Relaxed surfaces of Nb3Ta2C4 (C2/m)

Miller indices refer to the conventional cell with roughly a = 10.0 Å, b = 4.4 Å, c = 7.0 Å, beta = 135.0°. A slab's termination, or an adsorbate's site, needn't be the most stable one. Unless it was free, the lattice is the bulk crystal's, which may come from another functional.

A (010) slab (16 C, 12 Nb and 8 Ta atoms), relaxed in RPBE:
36
Lattice="7.0393 0 0 0.0005 7.0696 0 0 0 21.6759" pbc="T T F"
C 4.264 1.403 7.372
C 1.378 2.801 7.35
C 5.661 4.269 7.35
C 2.776 5.667 7.372
Nb 3.52 3.535 7.512
Nb 2.219 0.796 7.576
Ta 6.254 2.238 7.603
Ta 0.786 4.832 7.603
Nb 4.82 6.274 7.576
Nb 0 0 9.71
C 2.133 0.684 9.694
C 6.34 2.131 9.711
C 0.7 4.939 9.711
C 4.907 6.386 9.694
Ta 4.252 1.379 9.751
Nb 1.388 2.79 9.752
Nb 5.651 4.28 9.752
Ta 2.788 5.691 9.751
Nb 2.132 0.745 11.924
Ta 6.307 2.156 11.925
Ta 0.732 4.914 11.925
Nb 4.908 6.324 11.924
C 4.219 1.404 11.965
C 1.387 2.851 11.982
Nb 3.52 3.535 11.966
C 5.653 4.218 11.982
C 2.821 5.665 11.965
Ta 4.305 1.297 14.073
Nb 1.301 2.739 14.1
Nb 5.739 4.33 14.1
Ta 2.735 5.772 14.073
Nb 0 0 14.164
C 2.141 0.734 14.326
C 6.295 2.132 14.304
C 0.745 4.938 14.304
C 4.898 6.335 14.326

A (010) slab with H added as an adsorbate (16 C, 1 H, 12 Nb and 8 Ta atoms), relaxed in RPBE with the first 18 atoms held:
37
Lattice="7.0393 0 0 0.0005 7.0696 0 0 0 21.6759" pbc="T T F"
C 4.264 1.403 6.122
C 1.378 2.801 6.1
C 5.661 4.269 6.1
C 2.776 5.667 6.122
Nb 2.219 0.796 6.326
Nb 3.52 3.535 6.262
Nb 4.82 6.274 6.326
Ta 6.254 2.238 6.353
Ta 0.786 4.832 6.353
C 2.133 0.684 8.444
C 4.907 6.386 8.444
Nb 0 0 8.46
Ta 4.252 1.379 8.501
C 6.34 2.131 8.461
Nb 1.388 2.79 8.502
Nb 5.651 4.28 8.502
C 0.7 4.939 8.461
Ta 2.788 5.691 8.501
Nb 2.131 0.748 10.671
C 4.22 1.402 10.719
Ta 6.308 2.156 10.673
C 1.384 2.853 10.733
Nb 3.52 3.535 10.704
C 5.656 4.217 10.734
Ta 0.732 4.914 10.673
C 2.819 5.668 10.719
Nb 4.908 6.322 10.671
Ta 4.302 1.294 12.821
Nb 1.304 2.746 12.848
H 3.52 3.534 12.824
Nb 5.736 4.323 12.848
Ta 2.737 5.776 12.821
Nb 0 0 12.93
C 2.135 0.734 13.079
C 6.298 2.123 13.051
C 0.741 4.947 13.051
C 4.905 6.336 13.079
